Relaxed structures: amorphous P15Si5Te50S30

A learned potential made each cell by melting and quenching, and DFT then relaxed it at 0 K.

A cell of the glass, with its volume free (P14S29Si5Te48), relaxed in r2SCAN+rVV10:
96
Lattice="14.394 0 0 0 14.394 0 0 0 14.394" pbc="T T T"
Te 10.892 11.63 0.243
Te 1.865 8.984 0.251
Te 13.589 10.442 0.4
S 14.156 5.319 0.737
S 1.649 14.044 0.688
Si 1.17 1.71 0.959
P 12.315 2.493 1.032
P 12.067 4.764 1.193
Te 10.909 8.452 1.161
P 6.544 13.044 1.316
S 8.09 14.271 1.253
P 5.102 9.93 1.372
Te 8.338 7.219 1.598
S 2.968 2.445 1.881
P 7.051 10.91 1.856
P 2.719 4.556 2.137
Te 9.18 4.281 2.155
S 13.964 2.115 2.316
Te 10.56 1.825 2.671
P 14.32 5.885 2.749
S 3.708 10.764 2.749
S 5.217 13.854 2.665
S 0.366 7.778 2.955
Te 14.375 11.395 3.005
S 12.452 5.269 3.362
Te 12.548 13.282 3.421
Te 4.838 4.884 3.499
Te 4.334 7.589 3.605
S 1.332 4.676 3.761
Te 11.163 9.109 3.888
S 6.845 11.038 3.922
Si 4.956 12.109 3.934
Te 10.221 11.682 4.022
Te 9.209 5.136 4.907
Te 2.186 8.317 5.337
Te 7.887 2.85 5.583
S 4.236 1.967 5.76
S 4.371 12.729 5.759
S 13.943 2.475 5.98
S 0.728 13.894 6.034
Te 7.2 14.048 5.969
Te 13.005 7.017 6.311
Te 6.59 7.062 6.286
Te 9.746 0.849 6.444
P 13.308 0.545 6.555
Te 13.772 9.68 6.558
P 5.158 3.68 6.663
S 3.804 9.572 6.762
Te 12.094 3.765 6.997
Te 3.072 5.122 7.001
Te 10.548 11.667 7.058
P 4.267 1.001 7.686
Te 7.823 11.83 7.662
P 5.158 8.472 7.85
Te 10.142 8.145 7.925
Si 1.188 14.267 8.084
S 2.352 1.59 8.469
S 5.377 2.648 8.533
S 13.647 0.434 8.726
Te 7.042 5.614 8.672
Te 0.233 6.682 8.704
Te 9.859 5.521 8.826
S 1.958 12.455 8.881
Te 3.937 6.66 9.119
Te 8.44 1.523 9.37
Te 13.41 4.321 9.466
Te 8.156 9.287 9.536
Te 13.574 9.515 9.574
Te 11.644 11.78 10.039
Te 10.734 0.523 10.593
S 5.982 11.133 10.777
Te 2.793 3.971 10.918
Si 1.859 12.746 10.988
Te 6.576 0.911 11.369
S 2.397 10.752 11.528
Te 0.904 5.877 11.675
Te 9.642 10.58 11.66
S 3.108 14.264 11.828
S 0.018 13.38 11.901
S 4.672 8.186 11.979
P 5.772 9.803 12.224
Te 10.735 7.601 12.287
Te 13.351 8.48 12.289
Te 4.842 4.807 12.621
Te 11.533 4.772 12.687
Te 9.365 0.133 13.014
Si 1.37 0.19 13.037
S 0.732 2.215 13.327
Te 8.905 3.862 13.333
S 7.479 9.488 13.317
Te 7.702 6.419 13.369
Te 5.835 2.445 13.62
P 2.507 11.123 13.607
S 5.699 12.847 13.779
P 4.724 10.984 13.862
S 11.502 13.931 14.051

A cell of the glass, with its volume free (P16S31Si5Te52), relaxed in r2SCAN+rVV10:
104
Lattice="14.7355 0 0 0 14.7355 0 0 0 14.7355" pbc="T T T"
Si 6.639 0.324 0.026
Te 11.087 6.409 0.002
S 4.599 14.388 0.18
P 12.636 14.467 0.24
Te 6.989 6.849 0.277
Te 14.38 12.717 0.523
S 3.965 4.315 0.716
Te 8.355 10.609 0.876
P 9.71 14.511 0.997
Te 12.627 4.168 1.117
Te 0.329 6.141 1.256
Te 2.708 7.872 1.274
P 5.388 2.95 1.403
Te 5.84 9.713 1.445
P 1.845 1.493 1.594
P 4.108 1.036 1.732
S 7.695 14.606 1.825
P 12.607 0.412 2.339
S 10.556 0.923 2.574
S 10.958 12.143 2.776
Te 2.041 12.989 2.911
S 12.005 8.103 3.032
S 1.739 2.698 3.171
Te 8.808 4.882 3.185
P 12.648 13.066 3.262
Te 4.71 6.112 3.396
S 4.586 0.26 3.489
Te 0.232 10.735 3.476
Te 9.044 7.527 3.629
Te 12.598 4.165 3.921
Te 2.279 8.889 3.875
Te 6.283 8.413 4.118
S 8.253 10.79 4.242
Te 0.1 5.706 4.378
P 12.863 9.047 4.531
Te 14.388 1.13 4.932
Te 6.792 2.109 4.911
Te 4.915 11.983 5.124
Te 4.828 4.017 5.258
Te 1.994 14.047 5.532
Te 9.034 3.517 5.605
P 7.394 11.757 5.733
Te 12.365 14.151 5.655
Te 11.277 10.41 5.929
S 8.399 13.554 6.123
Te 13.92 7.557 6.342
S 7.291 6.698 6.767
Te 0.237 12.032 6.8
Te 1.192 2.945 7.06
Te 2.119 9.8 7.13
S 12.015 3.353 7.323
P 4.433 10.777 7.284
S 10.713 6.686 7.509
S 7.525 10.97 7.611
S 3.769 7.435 7.934
Te 12.99 9.976 8.051
Si 8.479 13.046 8.25
Te 3.676 4.278 8.274
Te 5.069 1.774 8.434
Si 13.857 3.36 8.438
S 9.746 0.259 8.544
Si 11.634 5.07 8.534
S 4.04 12.376 8.602
P 13.571 0.248 8.716
P 7.347 6.682 8.7
Te 1.232 14.095 8.889
S 13.639 5.309 9.311
P 9.587 6.824 9.319
P 4.522 8.498 9.476
S 9.82 11.897 9.497
S 6.876 13.84 9.501
S 6.592 5.054 9.627
S 6.643 8.47 9.614
P 5.706 12.115 9.896
S 12.821 13.429 9.913
Si 10.685 13.782 9.934
S 13.57 1.945 10.052
S 10.186 4.93 10.098
Te 0.623 8.464 10.226
S 10.002 8.398 10.354
Te 2.516 4.83 10.794
Te 1.77 1.539 10.92
Te 4.533 1.345 11.101
Te 0.776 11.031 11.177
S 8.383 2.168 11.414
Te 4.011 7.058 11.713
Te 4.496 12.906 11.955
S 10.7 14.388 12.011
Te 13.423 7.399 12.076
Te 6.588 5.9 12.21
P 9.037 0.795 12.587
Te 4.591 10.275 13.046
Te 11.166 10.733 13.114
Te 0.979 14.009 13.051
S 7.603 14.053 13.133
Te 0.526 5.361 13.281
Te 9.039 8.746 13.645
Te 1.828 10.22 13.644
Te 13.988 1.409 13.672
Te 13.252 9.276 14.13
Te 2.351 2.959 14.193
Te 8.856 4.861 14.2
S 6.381 2.404 14.326
S 9.789 1.538 14.392

A cell of the glass, with its volume free (P14S29Si5Te48), relaxed in r2SCAN+rVV10:
96
Lattice="14.4282 0 0 0 14.4282 0 0 0 14.4282" pbc="T T T"
Te 13.909 5.407 0.249
P 2.88 4.26 0.319
S 9.863 2.6 0.351
Te 11.391 6.388 0.411
Te 1.502 13.543 0.489
Te 0.228 9.165 0.578
Te 4.724 8.946 1.155
Te 8.915 13.848 1.247
Te 7.439 8.102 1.448
Te 10.712 9.916 1.826
Te 8.219 11.281 2.048
Te 4.969 12.043 2.022
S 3.775 3.81 2.232
Te 12.421 12.026 2.251
P 3.041 1.839 2.457
S 1.029 2.349 2.878
Te 1.527 9.539 2.972
Te 2.244 13.088 3.161
Te 6.453 6.186 3.25
Te 7.885 1.313 3.408
Te 10.058 4.743 3.409
Te 12.264 3.197 3.524
Te 10.445 0.391 3.649
Te 0.021 0.279 3.872
Te 2.156 7.059 4.085
S 14.039 5.018 4.366
Te 4.72 7.925 4.606
S 12.439 7.916 4.633
Te 4.174 1.323 4.687
P 10.289 7.979 4.684
Te 13.347 11.637 4.826
P 9.971 10.088 5.369
Te 8.62 3.445 5.556
Te 5.203 3.687 5.631
P 12.707 6.019 5.565
S 7.898 9.627 5.804
S 1.92 11.964 6.199
Te 10.662 1.771 6.359
S 9.929 6.924 6.543
Te 8.299 12.823 6.786
Te 12.389 13.361 6.786
S 5.023 10.746 6.993
P 1.941 2.736 7.112
Te 3.137 4.954 7.061
Si 8.211 8.015 7.166
S 6.463 6.788 7.339
S 10.809 10.136 7.335
S 0.286 9.119 7.378
P 3.113 10.965 7.424
Te 14.327 6.629 7.542
Te 14.037 3.362 7.765
P 10.457 12.126 7.938
P 2.31 8.918 7.971
Te 4.295 14.229 8.055
Te 8.466 0.705 8.176
S 0.876 12.458 9.124
Te 2.364 1.519 9.277
Si 7.247 6.658 9.31
S 8.512 8.369 9.266
S 8.214 4.76 9.59
Te 12.335 6.73 9.575
P 2.858 11.684 9.57
S 11.191 2.517 9.839
S 2.5 9.601 9.998
Te 6.136 14.085 10.115
Te 6.648 11.35 10.172
S 13.052 14.186 10.381
Te 14.324 3.274 10.593
Te 12.966 10.183 10.694
Te 1.824 5.133 10.937
S 5.9 6.648 10.942
P 0.333 13.119 11.046
S 5.508 3.169 11.158
Si 6.898 4.781 11.247
Te 0.108 7.392 11.214
S 10.107 12.966 11.491
P 10.741 1.849 11.616
S 8.638 1.577 11.781
S 1.657 14.227 12.008
P 11.581 14.159 11.996
Te 10.609 10.072 12.143
Te 10.523 7.284 12.304
S 14.325 11.501 12.257
Te 4.547 9.639 12.947
Te 7.151 11.143 12.885
S 7.919 4.858 13.115
Si 5.019 3.215 13.242
P 11.17 3.358 13.241
Si 8.18 2.766 13.507
S 3.09 2.436 13.599
Te 2.211 7.816 13.651
S 12.385 14.147 13.793
S 4.635 5.202 13.933
Te 13.372 2.611 14.096
Te 4.124 13.039 14.115
S 6.397 2.008 14.371

A cell of the glass, with its volume free (P16S31Si5Te52), relaxed in r2SCAN+rVV10:
104
Lattice="14.8617 0 0 0 14.8617 0 0 0 14.8617" pbc="T T T"
S 13.31 10.601 0.042
S 10.643 8.503 0.105
P 6.057 9.472 0.173
S 6.158 13.071 0.34
Te 8.764 1.175 0.508
P 3.018 14.708 0.618
P 1.064 0.995 0.737
S 9.215 5.445 0.739
P 7.24 5.472 0.765
S 3.474 11.315 0.986
S 4.779 8.016 1.138
S 7.712 8.783 1.337
S 13.023 14.326 1.264
Te 12.58 2.803 1.389
Si 3.5 2.864 1.376
P 5.557 11.388 1.423
P 6.428 3.534 1.54
S 4.508 0.979 1.626
S 0.785 12.62 1.669
Te 14.436 9.024 1.836
Te 8.086 13.756 1.802
Te 12.955 5.5 1.958
S 1.514 2.628 2.055
P 6.488 7.221 2.132
P 2.816 12.973 2.145
P 14.857 14.529 2.274
S 4.644 4.286 2.491
Te 10.745 11.32 2.65
S 6.13 11.468 3.276
Te 11.652 14.167 3.425
Te 9.084 4.457 3.535
Te 10.124 7.044 3.914
Te 12.782 9.696 3.997
Te 12.424 2.063 4.107
Te 0.242 7.694 4.506
Te 13.912 5.203 4.634
Te 3.535 9.489 4.712
Te 8.279 1.349 4.975
Te 9.34 11.366 5.012
Te 3.22 6.748 5.054
Te 1.853 0.616 5.421
Te 5.236 2.434 5.428
Te 7.008 8.606 5.557
Te 2.612 3.261 5.813
Te 0.351 11.703 5.847
Te 5.92 6.068 5.856
Te 8.895 3.734 6.238
Te 10.292 14.394 6.214
Te 14.208 1.146 6.499
Te 9.615 7.3 6.563
Te 5.003 10.158 6.887
Te 11.479 10.291 7.051
Te 12.902 12.686 7.155
Te 12.187 5.556 7.615
Te 2.061 12.799 7.748
S 5.551 1.815 7.753
Te 0.118 5.415 7.807
P 5.069 14.634 7.767
Te 11.387 1.418 8.023
S 6.841 13.568 8.342
Te 0.804 8.101 8.397
P 5.397 4.946 8.931
S 3.809 6.389 8.973
S 7.315 7.829 9.106
Te 8.299 0.473 9.218
Te 13.273 9.122 9.209
Te 14.805 0.308 9.42
S 8.305 4.539 9.488
Te 2.091 10.951 9.859
Te 2.293 1.699 9.988
Te 11.499 6.546 10.143
Te 4.162 14.61 10.143
P 6.96 5.978 10.182
Te 13.633 2.667 10.286
S 8.971 10.717 10.318
Te 11.175 14.245 10.355
S 4.748 3.926 10.793
Si 7.686 9.069 10.783
Si 3.417 5.59 10.904
Te 14.56 11.499 11.059
Te 10.086 4.375 11.2
S 1.461 4.932 11.301
S 6.075 10.318 11.441
Te 7.47 1.017 11.758
P 7.696 11.681 11.778
S 11.493 9.755 12.193
S 8.452 7.868 12.381
S 3.658 7.049 12.455
S 0.137 7.835 12.659
Te 10.107 0.625 12.805
Si 1.672 6.395 12.836
Te 0.103 13.783 12.811
Te 12.249 13.327 12.989
Te 14.061 2.39 13.09
Si 9.708 9.347 13.269
Te 12.552 4.663 13.446
S 3.351 14.234 13.623
S 6.407 5.303 13.706
S 8.603 11.132 13.7
P 12.477 8.97 13.94
P 5.763 3.293 14.153
S 3.627 3.443 14.195
P 14.164 6.727 14.326
S 1.139 5.656 14.75

A cell of the glass, with its volume free (P14S29Si5Te48), relaxed in r2SCAN+rVV10:
96
Lattice="14.3504 0 0 0 14.3504 0 0 0 14.3504" pbc="T T T"
Te 7.906 3.762 0.14
Te 11.973 9.691 0.31
Te 3.119 8.598 0.474
S 9.218 1.454 0.601
Te 5.959 5.913 0.593
Te 2.297 12.975 0.734
Te 10.122 5.323 0.827
Te 8.671 11.249 0.93
P 0.105 2.04 1.14
Te 4.998 2.003 1.053
Te 12.641 12.319 1.098
Te 6.355 9.783 1.181
S 13.829 4.116 1.375
S 12.864 0.916 1.512
Te 6.646 14.191 1.598
Te 13.534 7.728 1.671
Te 1.448 10.586 1.746
S 3.12 4.664 1.87
Te 4.565 12.604 2.551
S 1.44 1.79 2.842
Te 10.51 3.255 2.783
P 0.104 4.891 3.194
P 2.007 3.764 3.259
Te 3.169 7.307 3.343
Te 8.847 7.348 3.296
Te 6.375 5.669 3.478
Te 11.306 9.039 3.554
Te 10.559 13.352 3.579
Te 7.722 3.294 4.083
S 11.446 4.868 4.392
Te 3.283 9.881 4.653
Te 4.685 0.304 4.795
P 13.262 3.826 4.77
Te 13.186 13.678 4.895
S 2.726 3.627 5.126
Te 0.453 10.372 5.25
Te 7.327 11.164 5.282
P 11.572 1.173 5.499
S 8.268 0.525 5.551
Te 7.605 8.436 5.562
Te 0.153 7.157 6.018
Te 11.617 7.774 6.045
P 10.114 13.898 6.006
Te 3.181 6.225 6.168
Te 5.708 2.631 6.361
S 13.916 4.771 6.503
Te 11.82 10.503 6.618
Te 3.312 13.255 6.721
Te 0.941 0.365 7.018
Te 3.82 8.865 7.247
P 7.515 1.204 7.442
S 12.167 1.9 7.495
S 8.92 2.731 8.049
Te 1.264 10.692 8.139
Te 7.66 11.185 8.073
S 6.93 5.797 8.192
P 10.418 1.247 8.489
S 2.119 3.537 8.839
Te 13.946 12.902 8.755
S 11.806 5.846 8.85
P 5.209 5.371 9.383
Te 11.968 10.28 9.424
Te 9.947 12.203 9.499
S 9.12 8.014 9.822
S 5.551 3.302 9.874
S 0.78 6.673 9.93
Si 7.82 6.339 10.053
Te 5.654 12.483 10.322
S 11.254 1.611 10.413
Si 3.505 2.969 10.369
Si 10.515 6.509 10.413
Si 1.327 4.667 10.468
Si 13.209 5.895 10.456
S 3.236 0.876 10.634
S 8.165 0.216 10.826
S 9.161 4.966 10.947
Te 3.777 8.705 10.998
Te 2.19 10.96 10.963
S 5.985 6.377 11.146
S 13.794 3.996 11.194
Te 6.299 10.06 11.407
P 9.482 1.706 11.641
S 2.9 4.374 11.877
S 12.006 6.975 11.871
Te 9.236 11.252 12.405
Te 14.236 10.131 12.597
S 4.615 12.97 12.575
P 3.804 0.515 12.694
P 8.171 13.552 12.728
S 5.354 1.961 12.999
Te 14.026 12.913 13.08
P 10.021 0.34 13.351
S 9.109 7.725 13.7
S 0.993 1.904 13.772
P 7.137 7.929 13.834
Te 0.905 7.115 13.887

A cell of the glass, with its volume free (P16S31Si5Te52), relaxed in r2SCAN+rVV10:
104
Lattice="14.8546 0 0 0 14.8546 0 0 0 14.8546" pbc="T T T"
S 9.267 9.386 0.067
Te 3.866 10.535 0.144
S 12.161 0.619 0.194
Si 1.689 0.434 0.417
P 11.108 12.239 0.395
P 13.663 13.881 0.476
S 6.173 14.115 0.509
P 11.22 10.049 0.611
S 9.053 12.559 0.66
Si 4.389 0.327 1.009
Te 10.687 4.485 0.957
Te 8.046 5.482 1.081
Te 14.852 11.104 1.155
S 2.836 13.811 1.498
Te 3.085 4.682 1.69
S 0.561 1.642 1.755
S 8.679 1.567 1.823
Te 0.42 5.516 1.785
Te 4.853 6.83 1.897
Si 6.937 0.384 2.153
P 12.255 1.042 2.268
Te 2.21 9.834 2.271
P 14.267 14.819 2.472
S 5.196 1.522 2.591
Te 11.937 6.341 2.607
Te 7.037 9.271 2.804
Te 11.03 10.243 3.175
S 11.032 14.343 3.172
Te 13.458 11.632 3.617
P 9.343 0.678 3.655
Te 7.574 5.058 3.738
S 7.759 14.104 3.778
S 14.808 3.87 4.053
Te 5.217 10.629 4.33
Te 8.657 7.51 4.532
P 11.474 4.871 4.643
Te 2.014 12.687 4.629
Te 14.386 7.438 4.964
S 9.553 1.837 5.158
P 13.679 5.015 5.22
Te 1.415 10.037 5.403
S 3.88 2.593 5.586
Te 3.891 8.531 5.595
S 10.569 6.13 6.008
Te 8.659 10.827 6.014
P 4.368 0.539 6.24
Te 12.778 13.329 6.163
Te 0.937 14.212 6.617
S 6.411 4.518 6.789
P 4.497 3.952 7.022
Te 2.76 5.718 7.112
Te 12.969 8.481 7.125
Te 9.256 13.239 7.15
S 6.239 0.682 7.264
Te 6.463 7.264 7.377
Te 14.103 4.4 7.609
S 3.13 0.03 7.799
Te 11.449 3.645 7.946
S 4.992 11.376 7.877
Te 7.084 9.965 8.323
Te 1.363 10.902 8.46
Te 13.065 12.051 8.593
Te 11.716 1.115 8.9
S 4.279 3.125 8.917
Si 5.849 1.682 9.103
Te 0.005 8.477 9.127
Te 9.916 8.75 9.167
Te 4.4 7.168 9.348
Te 10.375 12.439 9.494
P 4.884 12.483 9.623
S 7.762 2.313 9.808
Te 9.61 6.046 9.944
S 7.004 12.794 9.993
Te 14.687 14.352 10.042
Te 13.668 5.785 10.802
S 5.145 0.716 10.881
Te 1.381 12.186 10.981
P 0.724 2.731 11.136
S 1.685 0.899 11.201
S 2.49 4.064 11.224
Te 6.031 8.79 11.193
S 1.94 7.836 11.52
Te 4.213 10.911 11.505
Si 7.063 1.343 11.597
Te 12.385 1.411 11.602
Te 11.134 8.768 11.732
Te 12.774 10.884 12.127
P 7.03 12.969 12.109
Te 5.872 4.942 12.153
Te 10.525 3.401 12.291
Te 8.246 6.375 12.345
P 0.668 6.543 12.347
S 8.389 14.655 12.286
S 8.395 11.351 12.418
P 1.82 4.758 13.087
S 0.337 3.258 13.241
S 11.494 12.689 13.185
Te 12.154 5.466 13.288
Te 6.788 2.798 13.611
S 0.318 14.378 13.928
Te 4.22 7.917 14.263
S 3.34 1.47 14.394
Te 14.66 7.502 14.48
P 7.989 11.044 14.521
